Relaxed structures from a DFT study of Tl on Al's site at the I1 stacking fault on (0001) in AlN (P63mc)

They can include metastable forms and reference structures, such as a clean host or a free molecule. Learned potentials proposed many of the starting structures, and made any amorphous part.

A guest at one site (Al131N132Tl), relaxed in r2SCAN:
264
Lattice="9.3213 -5.3817 0 0 10.7633 0 -1.5536 0.8969 27.4203" pbc="T T T"
N 4.661 -2.692 1.886
N 7.768 -2.692 1.888
N 0 0 1.886
N 3.107 -0.001 1.884
N 6.215 0 1.886
N 1.554 2.69 1.886
N 4.661 2.69 1.886
N 7.768 2.69 1.889
N 0 5.381 1.888
N 3.107 5.381 1.889
N 6.215 5.381 1.888
N 1.554 8.072 1.886
Al 7.769 -4.486 2.477
Al 3.107 -1.794 2.475
Al 6.214 -1.794 2.476
Al 1.554 0.896 2.476
Al 4.661 0.896 2.475
Al 7.768 0.896 2.477
Al 0.001 3.587 2.477
Al 3.107 3.587 2.476
Al 6.214 3.587 2.477
Al 1.554 6.278 2.477
Al 4.661 6.278 2.477
Al 0.001 8.969 2.476
N 7.769 -4.486 4.372
N 3.107 -1.794 4.371
N 6.215 -1.795 4.371
N 1.554 0.896 4.371
N 4.661 0.896 4.371
N 7.768 0.896 4.372
N 0.001 3.587 4.372
N 3.107 3.587 4.371
N 6.214 3.587 4.372
N 1.554 6.278 4.372
N 4.661 6.278 4.372
N 0.001 8.969 4.371
Al 4.661 -2.691 4.961
Al 7.768 -2.692 4.961
Al 0.001 -0.001 4.962
Al 3.107 -0.001 4.962
Al 6.214 -0.001 4.961
Al 1.554 2.69 4.962
Al 4.66 2.69 4.961
Al 7.768 2.69 4.961
Al 0 5.381 4.961
Al 3.107 5.381 4.961
Al 6.215 5.381 4.961
Al 1.554 8.073 4.961
N 4.661 -2.691 6.856
N 7.769 -2.692 6.857
N 0.001 -0.001 6.857
N 3.107 -0.001 6.857
N 6.214 0 6.856
N 1.554 2.69 6.857
N 4.66 2.69 6.857
N 7.769 2.691 6.856
N 0 5.381 6.856
N 3.107 5.381 6.856
N 6.215 5.381 6.856
N 1.554 8.073 6.857
Al 7.768 -4.485 7.447
Al 3.108 -1.794 7.447
Al 6.215 -1.795 7.445
Al 1.554 0.896 7.447
Al 4.661 0.896 7.447
Al 7.768 0.896 7.445
Al 0.001 3.587 7.447
Al 3.107 3.587 7.447
Al 6.214 3.587 7.445
Al 1.554 6.279 7.445
Al 4.661 6.278 7.445
Al 0 8.969 7.447
N 7.768 -4.486 9.344
N 3.108 -1.794 9.344
N 6.216 -1.795 9.339
N 1.554 0.897 9.343
N 4.661 0.896 9.344
N 7.768 0.897 9.339
N 0.001 3.588 9.344
N 3.107 3.588 9.344
N 6.213 3.587 9.339
N 1.554 6.28 9.339
N 4.661 6.278 9.339
N 0 8.969 9.344
Al 4.664 -2.692 9.93
Al 7.768 -2.691 9.932
Al 0.001 0 9.934
Al 3.107 0 9.934
Al 6.217 -0.002 9.93
Al 1.554 2.69 9.934
Al 4.661 2.691 9.932
Al 7.765 2.69 9.93
Al 0.001 5.384 9.93
Al 3.107 5.384 9.93
Al 6.212 5.379 9.93
Al 1.554 8.072 9.932
N 4.668 -2.693 11.824
N 7.769 -2.692 11.828
N 0.001 0 11.831
N 3.107 0 11.831
N 6.22 -0.005 11.824
N 1.554 2.69 11.831
N 4.66 2.69 11.828
N 7.762 2.689 11.824
N 0.002 5.388 11.824
N 3.106 5.388 11.824
N 6.21 5.377 11.824
N 1.554 8.073 11.828
Al 3.115 -1.799 12.411
Al 6.217 -1.796 12.423
Al 1.554 0.897 12.426
Al 4.669 0.893 12.411
Al 7.768 0.897 12.419
Al 0 3.596 12.411
Al 3.108 3.596 12.411
Al 6.212 3.586 12.423
Al 1.554 6.282 12.423
Al 4.661 6.278 12.419
Al 7.761 6.274 12.411
Al -0.007 8.965 12.411
N 6.216 -1.795 14.337
N 4.678 0.89 14.313
N 7.768 0.897 14.327
N -0.002 3.606 14.313
N 3.11 3.606 14.313
N 6.213 3.587 14.337
N 1.554 6.281 14.337
N 4.661 6.279 14.328
N 7.751 6.272 14.313
N -0.014 8.959 14.313
N 3.122 8.959 14.313
N 1.554 0.897 14.356
Al 4.66 -0.896 14.935
Al 7.765 -0.891 14.939
Al -0.034 1.814 14.897
Al 3.142 1.814 14.897
Al 6.222 1.794 14.939
Al 1.554 4.484 14.935
Al 4.665 4.491 14.939
Al 7.769 4.485 14.935
Al -0.003 7.17 14.939
Al 3.111 7.17 14.939
Al 6.208 7.176 14.939
Al 1.554 9.827 14.897
N 4.65 -0.89 16.844
N 7.741 -0.871 16.842
N 6.251 1.805 16.842
N -0.213 1.917 16.756
N 3.321 1.917 16.756
N 1.554 4.473 16.844
N 4.688 4.511 16.842
N 7.779 4.491 16.844
N -0.008 7.139 16.842
N 3.116 7.139 16.842
N 6.179 7.187 16.842
N 1.554 9.621 16.756
Al 6.207 -1.789 17.435
Al 4.716 0.906 17.439
Al 7.768 0.897 17.444
Al -0.034 3.632 17.439
Al 3.142 3.632 17.44
Al 6.222 3.593 17.435
Al 1.554 6.27 17.435
Al 4.661 6.279 17.444
Al 7.713 6.287 17.439
Al -0.02 8.918 17.44
Al 3.128 8.918 17.44
Tl 1.554 0.897 17.46
N 7.769 -4.479 19.345
N 6.21 -1.791 19.341
N 4.661 0.902 19.345
N 7.768 0.897 19.347
N -0.004 3.585 19.345
N 3.112 3.585 19.345
N 6.219 3.591 19.341
N 1.554 6.273 19.341
N 4.661 6.279 19.347
N 0.005 8.967 19.345
N 3.103 8.967 19.345
N 1.554 0.897 19.637
Al 6.21 -3.584 19.941
Al 4.656 -0.894 19.94
Al 7.763 -0.894 19.941
Al 6.22 1.798 19.941
Al 1.554 4.479 19.94
Al 4.667 4.487 19.941
Al 7.773 4.488 19.94
Al 0.001 7.17 19.941
Al 3.107 7.17 19.941
Al -0.031 1.812 20.006
Al 3.139 1.812 20.006
Al 1.554 9.83 20.006
N 6.212 -3.587 21.84
N 4.659 -0.896 21.842
N 7.766 -0.895 21.84
N 6.218 1.795 21.84
N 1.554 4.482 21.842
N 4.664 4.487 21.84
N 7.77 4.486 21.842
N 0 7.172 21.84
N 3.108 7.172 21.84
N -0.022 1.807 21.889
N 3.13 1.807 21.889
N 1.554 9.84 21.889
Al 6.214 -1.794 22.434
Al 1.554 0.897 22.424
Al 7.768 0.897 22.433
Al 6.215 3.588 22.434
Al 1.554 6.278 22.434
Al 4.661 6.278 22.433
Al 4.673 0.895 22.452
Al -0.004 3.599 22.451
Al 3.112 3.599 22.452
Al 7.757 6.277 22.451
Al -0.007 8.96 22.452
Al 3.115 8.96 22.452
N 3.114 -1.798 24.343
N 6.216 -1.795 24.332
N 1.554 0.897 24.33
N 4.667 0.893 24.343
N 7.768 0.897 24.331
N 0 3.594 24.343
N 3.108 3.594 24.343
N 6.213 3.587 24.332
N 1.554 6.28 24.332
N 4.661 6.278 24.331
N 7.762 6.275 24.343
N -0.006 8.965 24.343
Al 6.212 -3.587 24.928
Al 1.554 -0.897 24.92
Al 4.665 -0.899 24.931
Al 7.766 -0.895 24.928
Al 0.001 1.793 24.92
Al 3.107 1.793 24.92
Al 6.217 1.794 24.928
Al 1.554 4.488 24.931
Al 4.663 4.486 24.928
Al 7.765 4.482 24.931
Al 0 7.173 24.928
Al 3.108 7.173 24.928
N 6.213 -3.587 26.823
N 1.554 -0.898 26.818
N 4.662 -0.898 26.825
N 7.766 -0.897 26.823
N 0 1.794 26.818
N 3.108 1.794 26.818
N 6.216 1.794 26.823
N 1.554 4.485 26.825
N 4.663 4.485 26.823
N 7.767 4.483 26.825
N 0.001 7.173 26.823
N 3.107 7.173 26.823
Al 3.107 -1.795 27.41
Al 6.215 -1.794 27.415
Al -1.553 0.897 27.41
Al 1.554 0.896 27.408
Al 4.661 0.897 27.41
Al 0 3.587 27.41
Al 3.108 3.587 27.41
Al 6.215 3.587 27.415
Al -1.553 6.278 27.414
Al 1.554 6.278 27.415
Al 4.661 6.278 27.414
Al 0.001 8.969 27.41

A guest at one site (Al131N132Tl), relaxed in r2SCAN:
264
Lattice="9.3213 -5.3817 0 0 10.7633 0 -1.5536 0.8969 27.4203" pbc="T T T"
Al 3.139 -0.018 0.057
Al 1.554 2.728 0.057
Al 9.29 5.364 0.057
N 4.663 -2.693 1.891
N 7.77 -2.692 1.893
N 3.13 -0.013 1.94
N 6.217 -0.001 1.891
N 1.554 2.718 1.94
N 4.658 2.69 1.893
N 7.765 2.689 1.891
N 0 5.385 1.891
N 3.108 5.385 1.891
N 6.211 5.381 1.891
N 1.554 8.075 1.893
N -0.023 10.75 1.94
Al 6.215 -1.794 2.485
Al 1.554 0.897 2.475
Al 4.672 0.899 2.503
Al 7.768 0.897 2.484
Al -0.008 3.597 2.503
Al 3.115 3.597 2.502
Al 6.214 3.588 2.485
Al 1.554 6.28 2.485
Al 4.661 6.279 2.484
Al 7.756 6.281 2.502
Al -0.004 8.959 2.503
Al 3.111 8.959 2.503
N 7.762 -4.481 4.394
N 6.213 -1.793 4.382
N 1.554 0.897 4.381
N 4.667 0.901 4.394
N 7.768 0.897 4.382
N -0.006 3.592 4.394
N 3.113 3.592 4.394
N 6.215 3.589 4.382
N 1.554 6.277 4.382
N 4.661 6.279 4.382
N 0 8.963 4.394
N 3.107 8.963 4.394
Al 4.663 -2.692 4.979
Al 7.764 -2.689 4.982
Al 0 0 4.971
Al 3.107 0 4.971
Al 6.217 -0.001 4.979
Al 1.554 2.691 4.971
Al 4.664 2.693 4.982
Al 7.766 2.689 4.979
Al -0.001 5.385 4.979
Al 3.108 5.385 4.979
Al 6.212 5.381 4.979
Al 1.554 8.069 4.982
N 4.662 -2.691 6.874
N 7.767 -2.69 6.875
N 0 0 6.869
N 3.107 0 6.869
N 6.216 -0.001 6.874
N 1.554 2.692 6.869
N 4.662 2.692 6.876
N 7.766 2.69 6.874
N 0 5.384 6.874
N 3.107 5.384 6.874
N 6.213 5.381 6.874
N 1.554 8.071 6.876
Al 7.768 -4.485 7.461
Al 3.108 -1.793 7.461
Al 6.214 -1.794 7.466
Al 1.554 0.897 7.459
Al 4.66 0.897 7.461
Al 7.768 0.897 7.465
Al 0.001 3.588 7.461
Al 3.106 3.588 7.461
Al 6.214 3.588 7.466
Al 1.554 6.279 7.466
Al 4.661 6.279 7.465
Al -0.001 8.97 7.461
N 7.768 -4.485 9.357
N 3.107 -1.793 9.357
N 6.214 -1.794 9.36
N 1.553 0.897 9.355
N 4.661 0.897 9.357
N 7.768 0.897 9.359
N 0 3.588 9.357
N 3.107 3.588 9.357
N 6.215 3.588 9.36
N 1.554 6.279 9.36
N 4.661 6.279 9.359
N 0 8.97 9.357
Al 4.66 -2.69 9.949
Al 7.768 -2.691 9.948
Al 0 0.001 9.947
Al 3.107 0.001 9.947
Al 6.214 0 9.949
Al 1.554 2.691 9.947
Al 4.66 2.691 9.947
Al 7.768 2.691 9.949
Al 0 5.381 9.949
Al 3.107 5.381 9.949
Al 6.215 5.382 9.949
Al 1.553 8.073 9.947
N 4.66 -2.69 11.844
N 7.768 -2.691 11.843
N 0 0 11.843
N 3.107 0.001 11.842
N 6.214 0 11.844
N 1.554 2.691 11.843
N 4.661 2.691 11.843
N 7.768 2.691 11.844
N 0 5.381 11.844
N 3.108 5.382 11.844
N 6.215 5.382 11.844
N 1.553 8.073 11.843
Al 7.768 -4.484 12.434
Al 3.107 -1.793 12.433
Al 6.215 -1.794 12.434
Al 1.553 0.897 12.434
Al 4.66 0.898 12.433
Al 7.768 0.897 12.433
Al 0 3.588 12.434
Al 3.107 3.588 12.434
Al 6.215 3.588 12.433
Al 1.554 6.279 12.433
Al 4.661 6.279 12.433
Al 0 8.97 12.434
N 7.768 -4.484 14.343
N 3.106 -1.793 14.341
N 6.215 -1.794 14.342
N 1.553 0.897 14.342
N 4.66 0.898 14.341
N 7.768 0.897 14.341
N 0 3.587 14.343
N 3.107 3.588 14.342
N 6.215 3.588 14.341
N 1.554 6.278 14.341
N 4.661 6.279 14.341
N 0 8.97 14.342
Al 6.215 -3.588 14.945
Al 1.554 -0.896 14.945
Al 4.66 -0.897 14.942
Al 7.768 -0.897 14.945
Al 0 1.794 14.947
Al 3.107 1.794 14.945
Al 6.214 1.794 14.942
Al 1.553 4.485 14.945
Al 4.661 4.485 14.942
Al 7.768 4.485 14.945
Al 0 7.176 14.942
Al 3.107 7.176 14.942
N 6.215 -3.588 16.84
N 1.554 -0.896 16.84
N 4.661 -0.897 16.834
N 7.769 -0.897 16.84
N 0 1.794 16.843
N 3.107 1.793 16.84
N 6.214 1.794 16.836
N 1.553 4.485 16.84
N 4.661 4.485 16.834
N 7.767 4.486 16.84
N 0 7.176 16.834
N 3.107 7.176 16.836
Al 7.768 -4.484 17.433
Al 3.109 -1.794 17.427
Al 6.213 -1.793 17.425
Al 1.553 0.897 17.433
Al 4.662 0.896 17.427
Al 7.768 0.899 17.427
Al 0 3.588 17.433
Al 3.109 3.589 17.425
Al 6.212 3.587 17.427
Al 1.553 6.281 17.427
Al 4.659 6.277 17.427
Al 0 8.968 17.425
N 7.767 -4.485 19.333
N 3.111 -1.795 19.321
N 6.21 -1.791 19.318
N 1.554 0.897 19.333
N 4.664 0.894 19.321
N 7.768 0.901 19.321
N 0 3.588 19.333
N 3.111 3.59 19.318
N 6.21 3.586 19.321
N 1.553 6.283 19.321
N 4.657 6.276 19.321
N 0 8.965 19.318
Al 6.205 -3.583 19.907
Al 4.66 -0.896 19.919
Al 7.76 -0.891 19.907
Al 0 1.794 19.926
Al 3.116 1.798 19.907
Al 6.214 1.794 19.916
Al 1.562 4.491 19.907
Al 4.662 4.485 19.919
Al 7.767 4.475 19.907
Al 0 7.175 19.919
Al 3.107 7.176 19.916
Al 1.554 9.857 19.907
N 4.659 -0.896 21.82
N 7.751 -0.885 21.796
N 0 1.794 21.839
N 3.126 1.802 21.796
N 6.214 1.794 21.811
N 1.57 4.497 21.796
N 4.663 4.486 21.82
N 7.766 4.465 21.796
N 0 7.174 21.82
N 3.107 7.176 21.811
N 6.196 7.184 21.796
N 1.556 9.847 21.796
Al 6.214 -1.794 22.407
Al 1.588 0.877 22.364
Al 4.668 0.897 22.411
Al 7.764 0.903 22.411
Al 0 3.627 22.365
Al 3.107 3.588 22.407
Al 6.211 3.582 22.411
Al 1.557 6.285 22.411
Al 4.654 6.279 22.411
Al 7.734 6.259 22.365
Al 0 8.97 22.407
Al 3.111 8.964 22.411
N 1.766 0.774 24.226
N 0 3.833 24.226
N 7.555 6.156 24.226
N 6.225 -1.8 24.316
N 4.697 0.886 24.314
N 7.759 0.934 24.314
N 3.097 3.582 24.316
N 6.187 3.562 24.314
N 1.562 6.315 24.314
N 4.625 6.268 24.314
N 3.134 8.944 24.314
N 0 8.981 24.316
Al 4.668 -0.901 24.907
Al 7.748 -0.845 24.911
Tl 0 1.794 24.932
Al 3.161 1.785 24.911
Al 6.214 1.794 24.916
Al 7.733 4.442 24.911
Al 1.573 4.536 24.911
Al 4.653 4.48 24.907
Al 0 7.184 24.907
Al 3.107 7.176 24.916
Al 6.16 7.167 24.911
Al 1.588 9.824 24.911
N 1.558 -0.894 26.817
N 4.665 -0.9 26.813
N 7.773 -0.894 26.817
N 3.107 1.789 26.817
N 6.214 1.794 26.819
N 1.549 4.487 26.817
N 4.656 4.482 26.813
N 7.763 4.488 26.817
N 0 7.181 26.813
N 3.107 7.176 26.819
N 6.215 7.17 26.817
N 0 1.794 27.109
Al 3.113 -1.796 27.412
Al 6.219 -1.797 27.411
Al 4.665 0.894 27.412
Al 3.102 3.585 27.411
Al 6.209 3.586 27.412
Al -1.553 6.285 27.412
Al 1.553 6.285 27.412
Al 4.656 6.275 27.412
Al 0 8.975 27.411

A guest at one site (Al131N132Tl), relaxed in r2SCAN:
264
Lattice="9.3213 -5.3817 0 0 10.7633 0 -1.5536 0.8969 27.4203" pbc="T T T"
Tl 0 0 0.002
N 4.656 -2.688 1.884
N 7.764 -2.694 1.887
N 3.107 0.005 1.887
N 6.215 0 1.889
N 1.559 2.688 1.887
N 4.666 2.694 1.884
N 7.773 2.688 1.887
N 0.001 5.376 1.884
N 3.108 5.382 1.889
N 6.215 5.387 1.887
N 1.549 8.07 1.887
N 0.001 0 2.179
Al 7.737 -4.466 2.548
Al 3.103 -1.791 2.482
Al 6.209 -1.792 2.483
Al 1.586 0.915 2.548
Al 4.666 0.901 2.483
Al 7.769 0.891 2.483
Al 0.001 3.582 2.482
Al 3.113 3.59 2.483
Al 6.22 3.591 2.482
Al 1.553 6.273 2.483
Al 4.656 6.282 2.483
Al 0.001 8.933 2.548
N 7.745 -4.471 4.431
N 3.105 -1.793 4.384
N 6.212 -1.792 4.382
N 1.577 0.91 4.431
N 4.664 0.898 4.382
N 7.768 0.894 4.382
N 0.001 3.585 4.384
N 3.11 3.59 4.382
N 6.217 3.589 4.384
N 1.555 6.275 4.382
N 4.658 6.28 4.382
N 0.001 8.943 4.431
Al 4.66 -2.69 4.976
Al 7.764 -2.68 4.993
Al 0.001 0 4.966
Al 3.119 -0.002 4.994
Al 6.215 0 4.975
Al 1.558 2.702 4.993
Al 4.662 2.691 4.976
Al 7.761 2.682 4.994
Al 0.001 5.381 4.976
Al 3.108 5.382 4.975
Al 6.203 5.38 4.993
Al 1.562 8.063 4.994
N 4.662 -2.691 6.873
N 7.768 -2.684 6.885
N 0.001 0 6.872
N 3.114 -0.003 6.885
N 6.215 0 6.873
N 1.554 2.698 6.885
N 4.66 2.69 6.873
N 7.762 2.687 6.885
N 0.001 5.383 6.873
N 3.108 5.382 6.873
N 6.209 5.378 6.885
N 1.56 8.069 6.885
Al 7.769 -4.485 7.462
Al 3.111 -1.796 7.473
Al 6.213 -1.792 7.47
Al 1.554 0.897 7.462
Al 4.664 0.898 7.47
Al 7.768 0.894 7.47
Al 0.001 3.592 7.473
Al 3.11 3.59 7.47
Al 6.211 3.586 7.473
Al 1.555 6.276 7.47
Al 4.659 6.279 7.47
Al 0.001 8.97 7.462
N 7.768 -4.484 9.36
N 3.109 -1.794 9.367
N 6.213 -1.793 9.365
N 1.554 0.897 9.36
N 4.663 0.898 9.365
N 7.768 0.895 9.365
N 0.001 3.589 9.367
N 3.109 3.589 9.365
N 6.214 3.587 9.367
N 1.554 6.277 9.365
N 4.66 6.28 9.365
N 0.001 8.969 9.36
Al 0.001 0 9.95
Al 4.661 -2.691 9.957
Al 7.768 -2.691 9.952
Al 3.107 0.001 9.952
Al 6.215 0 9.956
Al 1.555 2.69 9.952
Al 4.661 2.691 9.957
Al 7.769 2.691 9.952
Al 0.001 5.382 9.957
Al 3.108 5.382 9.956
Al 6.215 5.383 9.952
Al 1.553 8.072 9.952
N 7.768 -2.691 11.848
N 0 0 11.847
N 3.108 0 11.848
N 1.554 2.691 11.848
N 7.769 2.691 11.848
N 6.215 5.382 11.848
N 1.554 8.073 11.848
N 4.661 -2.691 11.851
N 6.215 0 11.851
N 4.661 2.691 11.851
N 0.001 5.382 11.851
N 3.108 5.382 11.851
Al 7.769 -4.485 12.438
Al 3.107 -1.793 12.439
Al 6.215 -1.794 12.44
Al 1.554 0.897 12.438
Al 4.661 0.897 12.44
Al 7.768 0.897 12.44
Al 0 3.587 12.439
Al 3.107 3.588 12.44
Al 6.215 3.588 12.439
Al 1.554 6.279 12.44
Al 4.662 6.279 12.44
Al 0 8.97 12.438
N 7.768 -4.485 14.347
N 3.107 -1.794 14.347
N 6.215 -1.794 14.348
N 1.554 0.897 14.346
N 4.661 0.897 14.347
N 7.768 0.897 14.348
N 0 3.587 14.347
N 3.108 3.588 14.348
N 6.215 3.588 14.347
N 1.554 6.279 14.347
N 4.662 6.279 14.348
N 0 8.97 14.346
Al 1.554 -0.897 14.949
Al 4.662 -0.897 14.949
Al 7.769 -0.897 14.95
Al 0 1.794 14.95
Al 3.107 1.794 14.949
Al 6.215 1.795 14.949
Al 1.554 4.485 14.949
Al 4.662 4.485 14.95
Al 7.768 4.485 14.95
Al 0.001 7.176 14.949
Al 3.108 7.176 14.949
Al 6.215 -3.588 14.95
N 6.215 -3.588 16.845
N 1.553 -0.896 16.844
N 4.662 -0.897 16.843
N 7.768 -0.897 16.845
N 0 1.794 16.845
N 3.107 1.793 16.843
N 6.215 1.795 16.843
N 1.553 4.485 16.843
N 4.662 4.485 16.845
N 7.768 4.485 16.845
N 0.001 7.177 16.843
N 3.108 7.175 16.843
Al 7.768 -4.485 17.436
Al 3.108 -1.794 17.431
Al 6.215 -1.794 17.434
Al 1.554 0.897 17.434
Al 4.661 0.897 17.432
Al 7.768 0.897 17.431
Al 0.001 3.587 17.434
Al 3.107 3.588 17.431
Al 6.215 3.588 17.434
Al 1.554 6.279 17.432
Al 4.662 6.279 17.434
Al 0 8.97 17.434
N 7.768 -4.485 19.333
N 3.108 -1.794 19.324
N 6.214 -1.795 19.331
N 1.554 0.898 19.331
N 4.661 0.897 19.326
N 7.768 0.897 19.324
N 0.001 3.587 19.331
N 3.107 3.588 19.324
N 6.216 3.588 19.331
N 1.554 6.279 19.326
N 4.662 6.28 19.331
N 0 8.97 19.331
Al 6.215 -3.588 19.924
Al 1.556 -0.898 19.916
Al 4.659 -0.896 19.917
Al 7.768 -0.895 19.915
Al 0 1.794 19.924
Al 3.109 1.796 19.917
Al 6.215 1.792 19.917
Al 1.556 4.486 19.917
Al 4.659 4.484 19.915
Al 7.768 4.485 19.924
Al 0 7.173 19.917
Al 3.106 7.177 19.917
N 6.214 -3.587 21.824
N 1.558 -0.899 21.808
N 4.657 -0.895 21.811
N 7.768 -0.892 21.808
N 0.001 1.794 21.824
N 3.111 1.797 21.811
N 6.215 1.79 21.811
N 1.558 4.486 21.811
N 4.657 4.483 21.808
N 7.768 4.484 21.824
N 0 7.171 21.811
N 3.104 7.178 21.811
Al 7.768 -4.485 22.416
Al 3.108 -1.794 22.409
Al 6.214 -1.784 22.397
Al 1.563 0.893 22.397
Al 4.661 0.897 22.406
Al 7.768 0.898 22.409
Al 0.001 3.598 22.397
Al 3.107 3.587 22.409
Al 6.207 3.582 22.397
Al 1.554 6.279 22.406
Al 4.652 6.274 22.397
Al 0.009 8.964 22.397
N 7.768 -4.485 24.33
N 3.11 -1.795 24.31
N 6.213 -1.774 24.287
N 1.572 0.889 24.287
N 4.661 0.897 24.302
N 7.768 0.899 24.31
N 0.002 3.608 24.287
N 3.106 3.587 24.31
N 6.198 3.576 24.287
N 1.554 6.279 24.302
N 4.643 6.27 24.287
N 0.017 8.958 24.287
Al 6.18 -3.568 24.855
Al 1.554 -0.897 24.898
Al 4.658 -0.891 24.901
Al 7.768 -0.897 24.898
Al 0.035 1.814 24.855
Al 3.115 1.794 24.901
Al 6.211 1.788 24.901
Al 7.768 4.445 24.855
Al 1.558 4.491 24.901
Al 4.661 4.485 24.898
Al 0.004 7.17 24.901
Al 3.101 7.176 24.901
N 6.002 -3.465 26.716
N 0.213 1.917 26.716
N 7.768 4.239 26.716
N 1.544 -0.891 26.807
N 4.634 -0.871 26.804
N 7.768 -0.909 26.807
N 3.144 1.805 26.804
N 6.206 1.757 26.804
N 1.581 4.511 26.804
N 4.671 4.491 26.807
N 0.009 7.139 26.804
N 3.072 7.186 26.804
Al 3.1 -1.789 27.398
Al 6.18 -1.751 27.401
Al 1.608 0.906 27.401
Al 4.661 0.897 27.407
Al 6.195 3.536 27.401
Al 0.035 3.631 27.401
Al 3.115 3.592 27.398
Al -1.553 6.27 27.398
Al 1.554 6.279 27.407
Al 4.607 6.287 27.401
Al 0.02 8.918 27.401
